Relaxed structures from a DFT study of CH3CHOH adsorbed on Co(0001)

They can include metastable forms and reference structures, such as a clean host or a free molecule. Learned potentials proposed many of the starting structures, and made any amorphous part.

A slab (C2Co64H5O, net moment 103.6 μB), relaxed in rev-vdW-DF2 with the first 32 atoms held:
72
Lattice="9.913 0 0 -4.9565 8.5849 0 0 0 22.5" pbc="T T F"
Co 0 1.431 6
Co 2.478 1.431 6
Co 4.957 1.431 6
Co 7.435 1.431 6
Co -1.239 3.577 6
Co 1.239 3.577 6
Co 3.717 3.577 6
Co 6.196 3.577 6
Co -2.478 5.723 6
Co 0 5.723 6
Co 2.478 5.723 6
Co 4.957 5.723 6
Co -3.717 7.87 6
Co -1.239 7.87 6
Co 1.239 7.87 6
Co 3.717 7.87 6
Co 1.239 0.715 8.001
Co 3.717 0.715 8.001
Co 6.196 0.715 8.001
Co 8.674 0.715 8.001
Co 0 2.862 8.001
Co 2.478 2.862 8.001
Co 4.957 2.862 8.001
Co 7.435 2.862 8.001
Co -1.239 5.008 8.001
Co 1.239 5.008 8.001
Co 3.717 5.008 8.001
Co 6.196 5.008 8.001
Co -2.478 7.154 8.001
Co 0 7.154 8.001
Co 2.478 7.154 8.001
Co 4.957 7.154 8.001
Co 0.007 1.425 10.037
Co 2.487 1.432 10.04
Co 4.963 1.436 10.04
Co 7.444 1.425 10.033
Co -1.231 3.57 10.039
Co 6.194 3.565 10.039
Co -2.468 5.718 10.033
Co 0.009 5.715 10.037
Co 2.494 5.714 10.047
Co 4.956 5.713 10.04
Co -3.707 7.864 10.032
Co -1.232 7.858 10.033
Co 1.245 7.862 10.032
Co 3.724 7.866 10.034
Co 1.254 3.564 10.051
Co 3.731 3.577 10.075
Co 1.24 0.704 11.971
Co 3.729 0.671 11.952
Co 6.198 0.717 11.968
Co 8.677 0.719 11.978
Co 2.491 2.839 12.024
Co 0 2.855 11.981
Co 7.422 2.859 11.977
Co -1.237 4.997 11.984
Co 1.223 5.013 11.967
Co 6.224 5.006 11.953
Co 3.727 5.056 12.041
Co -2.478 7.143 11.982
Co 0.008 7.145 11.979
Co 2.476 7.171 11.97
Co 4.97 7.168 11.965
Co 4.929 2.841 12.073
H 2.73 2.851 13.847
C 3.845 3.099 13.774
O 3.824 4.544 14.089
H 4.731 4.804 14.356
H 4.344 1.244 14.766
C 4.492 2.323 14.915
H 5.577 2.503 14.963
H 4.036 2.618 15.877

A slab (C2Co64H5O, net moment 103.6 μB), relaxed in rev-vdW-DF2 with the first 32 atoms held:
72
Lattice="9.913 0 0 -4.9565 8.5849 0 0 0 22.5" pbc="T T F"
Co 0 1.431 6
Co 2.478 1.431 6
Co 4.957 1.431 6
Co 7.435 1.431 6
Co -1.239 3.577 6
Co 1.239 3.577 6
Co 3.717 3.577 6
Co 6.196 3.577 6
Co -2.478 5.723 6
Co 0 5.723 6
Co 2.478 5.723 6
Co 4.957 5.723 6
Co -3.717 7.87 6
Co -1.239 7.87 6
Co 1.239 7.87 6
Co 3.717 7.87 6
Co 1.239 0.715 8.001
Co 3.717 0.715 8.001
Co 6.196 0.715 8.001
Co 8.674 0.715 8.001
Co 0 2.862 8.001
Co 2.478 2.862 8.001
Co 4.957 2.862 8.001
Co 7.435 2.862 8.001
Co -1.239 5.008 8.001
Co 1.239 5.008 8.001
Co 3.717 5.008 8.001
Co 6.196 5.008 8.001
Co -2.478 7.154 8.001
Co 0 7.154 8.001
Co 2.478 7.154 8.001
Co 4.957 7.154 8.001
Co 0.01 1.436 10.042
Co 2.487 1.425 10.034
Co 4.963 1.425 10.038
Co 7.439 1.438 10.048
Co 1.241 3.57 10.04
Co 3.727 3.575 10.033
Co 6.209 3.571 10.04
Co -2.462 5.711 10.039
Co -0.003 5.712 10.045
Co 2.483 5.72 10.037
Co 4.958 5.722 10.034
Co -3.712 7.862 10.031
Co -1.231 7.865 10.033
Co 1.245 7.866 10.039
Co 3.723 7.866 10.033
Co -1.224 3.574 10.075
Co 1.257 0.694 11.969
Co 3.728 0.704 11.979
Co 6.199 0.711 11.982
Co 8.678 0.69 11.96
Co 0.053 2.838 12.038
Co 2.506 2.851 11.965
Co 4.955 2.856 11.972
Co 7.423 2.875 12.025
Co 1.254 5.021 11.965
Co 3.717 5.006 11.979
Co 6.167 5.031 11.954
Co -2.471 7.145 11.967
Co -0.003 7.139 11.974
Co 2.478 7.156 11.982
Co 4.958 7.158 11.98
Co -1.264 4.982 12.073
C -1.566 3.913 13.777
H 7.538 3.104 13.854
O -0.286 3.214 14.054
H -0.456 2.385 14.55
H -2.862 5.327 14.774
C -1.867 4.88 14.915
H -1.127 5.691 14.956
H -1.854 4.344 15.883

A slab (C2Co64H5O, net moment 103.4 μB), relaxed in rev-vdW-DF2 with the first 32 atoms held:
72
Lattice="9.913 0 0 -4.9565 8.5849 0 0 0 22.5" pbc="T T F"
Co 0 1.431 6
Co 2.478 1.431 6
Co 4.957 1.431 6
Co 7.435 1.431 6
Co -1.239 3.577 6
Co 1.239 3.577 6
Co 3.717 3.577 6
Co 6.196 3.577 6
Co -2.478 5.723 6
Co 0 5.723 6
Co 2.478 5.723 6
Co 4.957 5.723 6
Co -3.717 7.87 6
Co -1.239 7.87 6
Co 1.239 7.87 6
Co 3.717 7.87 6
Co 1.239 0.715 8.001
Co 3.717 0.715 8.001
Co 6.196 0.715 8.001
Co 8.674 0.715 8.001
Co 0 2.862 8.001
Co 2.478 2.862 8.001
Co 4.957 2.862 8.001
Co 7.435 2.862 8.001
Co -1.239 5.008 8.001
Co 1.239 5.008 8.001
Co 3.717 5.008 8.001
Co 6.196 5.008 8.001
Co -2.478 7.154 8.001
Co 0 7.154 8.001
Co 2.478 7.154 8.001
Co 4.957 7.154 8.001
Co 0.007 1.428 10.038
Co 2.487 1.426 10.037
Co 4.966 1.427 10.033
Co 7.446 1.427 10.036
Co 1.249 3.572 10.039
Co 3.727 3.573 10.038
Co 6.205 3.571 10.036
Co -2.458 5.711 10.046
Co 2.492 5.722 10.028
Co 4.968 5.721 10.035
Co -3.714 7.867 10.032
Co -1.217 7.86 10.038
Co 1.236 7.858 10.039
Co 3.728 7.867 10.039
Co -1.23 3.587 10.054
Co -0.002 5.729 10.07
Co -2.496 7.173 11.943
Co 1.246 0.714 11.983
Co 3.726 0.707 11.97
Co 6.199 0.702 11.971
Co 8.679 0.715 11.982
Co 0.014 2.843 11.975
Co 7.43 2.848 11.976
Co 2.493 2.852 11.982
Co 4.963 2.854 11.979
Co 1.274 4.995 11.958
Co 3.731 5.003 11.977
Co 6.185 5.004 11.966
Co 2.494 7.159 11.963
Co 4.963 7.15 11.986
Co -1.242 5.001 12.062
Co 0.009 7.139 12.096
C -0.037 6.507 13.991
O -1.029 5.423 14.113
H 0.913 5.997 14.234
H -1.895 5.824 14.339
H -1.266 8.115 14.804
C -0.314 7.598 15.006
H 0.483 8.354 14.971
H -0.348 7.171 16.026

A slab (C2Co64H5O, net moment 103.4 μB), relaxed in rev-vdW-DF2 with the first 32 atoms held:
72
Lattice="9.913 0 0 -4.9565 8.5849 0 0 0 22.5" pbc="T T F"
Co 0 1.431 6
Co 2.478 1.431 6
Co 4.957 1.431 6
Co 7.435 1.431 6
Co -1.239 3.577 6
Co 1.239 3.577 6
Co 3.717 3.577 6
Co 6.196 3.577 6
Co -2.478 5.723 6
Co 0 5.723 6
Co 2.478 5.723 6
Co 4.957 5.723 6
Co -3.717 7.87 6
Co -1.239 7.87 6
Co 1.239 7.87 6
Co 3.717 7.87 6
Co 1.239 0.715 8.001
Co 3.717 0.715 8.001
Co 6.196 0.715 8.001
Co 8.674 0.715 8.001
Co 0 2.862 8.001
Co 2.478 2.862 8.001
Co 4.957 2.862 8.001
Co 7.435 2.862 8.001
Co -1.239 5.008 8.001
Co 1.239 5.008 8.001
Co 3.717 5.008 8.001
Co 6.196 5.008 8.001
Co -2.478 7.154 8.001
Co 0 7.154 8.001
Co 2.478 7.154 8.001
Co 4.957 7.154 8.001
Co 0.008 1.42 10.024
Co 2.485 1.44 10.039
Co 4.963 1.423 10.034
Co 7.441 1.425 10.038
Co -1.236 3.575 10.029
Co 3.711 3.563 10.047
Co 6.202 3.572 10.034
Co -2.47 5.723 10.036
Co 2.474 5.712 10.05
Co 4.966 5.722 10.032
Co -3.709 7.865 10.04
Co -1.233 7.863 10.038
Co 1.246 7.865 10.038
Co 3.723 7.862 10.036
Co 1.263 3.577 10.065
Co 0.022 5.712 10.056
Co -0.026 2.836 11.936
Co 1.244 0.715 11.967
Co 3.715 0.72 11.975
Co 6.2 0.713 11.98
Co 8.675 0.709 11.978
Co 4.969 2.852 11.965
Co 7.436 2.858 11.982
Co -1.254 5.004 11.969
Co 3.753 5.012 11.952
Co 6.208 5.007 11.976
Co -2.473 7.154 11.986
Co -0.004 7.163 11.978
Co 2.486 7.162 11.972
Co 4.964 7.158 11.981
Co 2.486 2.873 12.108
Co 1.24 5.002 12.065
C 2.218 3.335 14.03
O 1.388 4.561 14.106
H 0.47 4.313 14.343
H 1.621 2.506 14.446
H 4.021 4.46 14.513
H 4.124 2.709 14.822
C 3.455 3.582 14.868
H 3.176 3.763 15.922

A slab (C2Co64H5O, net moment 103.4 μB), relaxed in rev-vdW-DF2 with the first 32 atoms held:
72
Lattice="9.913 0 0 -4.9565 8.5849 0 0 0 22.5" pbc="T T F"
Co 0 1.431 6
Co 2.478 1.431 6
Co 4.957 1.431 6
Co 7.435 1.431 6
Co -1.239 3.577 6
Co 1.239 3.577 6
Co 3.717 3.577 6
Co 6.196 3.577 6
Co -2.478 5.723 6
Co 0 5.723 6
Co 2.478 5.723 6
Co 4.957 5.723 6
Co -3.717 7.87 6
Co -1.239 7.87 6
Co 1.239 7.87 6
Co 3.717 7.87 6
Co 1.239 0.715 8.001
Co 3.717 0.715 8.001
Co 6.196 0.715 8.001
Co 8.674 0.715 8.001
Co 0 2.862 8.001
Co 2.478 2.862 8.001
Co 4.957 2.862 8.001
Co 7.435 2.862 8.001
Co -1.239 5.008 8.001
Co 1.239 5.008 8.001
Co 3.717 5.008 8.001
Co 6.196 5.008 8.001
Co -2.478 7.154 8.001
Co 0 7.154 8.001
Co 2.478 7.154 8.001
Co 4.957 7.154 8.001
Co 0.007 1.431 10.028
Co 7.447 1.429 10.031
Co -1.234 3.578 10.036
Co 1.253 3.57 10.043
Co 6.194 3.571 10.047
Co -2.471 5.72 10.04
Co 0.004 5.72 10.037
Co 2.485 5.717 10.035
Co 4.965 5.718 10.035
Co -3.708 7.863 10.027
Co -1.235 7.875 10.034
Co 1.246 7.86 10.027
Co 3.726 7.865 10.037
Co 2.496 1.431 10.063
Co 4.956 1.427 10.057
Co 3.721 3.566 10.058
Co 1.23 0.689 11.952
Co 6.239 0.685 11.957
Co 8.687 0.709 11.98
Co 4.98 2.835 12.025
Co -0.017 2.855 11.969
Co 2.442 2.875 12.029
Co 7.451 2.856 11.976
Co -1.239 5.013 11.983
Co 1.232 5.024 11.971
Co 3.729 5.027 11.963
Co 6.204 5.01 11.978
Co 2.49 7.149 11.976
Co -2.465 7.17 11.973
Co 0.002 7.16 11.97
Co 4.968 7.151 11.978
Co 3.752 0.745 12.079
C 4.048 1.833 13.779
H 4.827 2.665 13.862
O 2.813 2.581 14.091
H 2.13 1.931 14.361
H 5.387 0.452 14.767
H 3.676 0.019 14.941
C 4.378 0.866 14.91
H 4.343 1.397 15.879
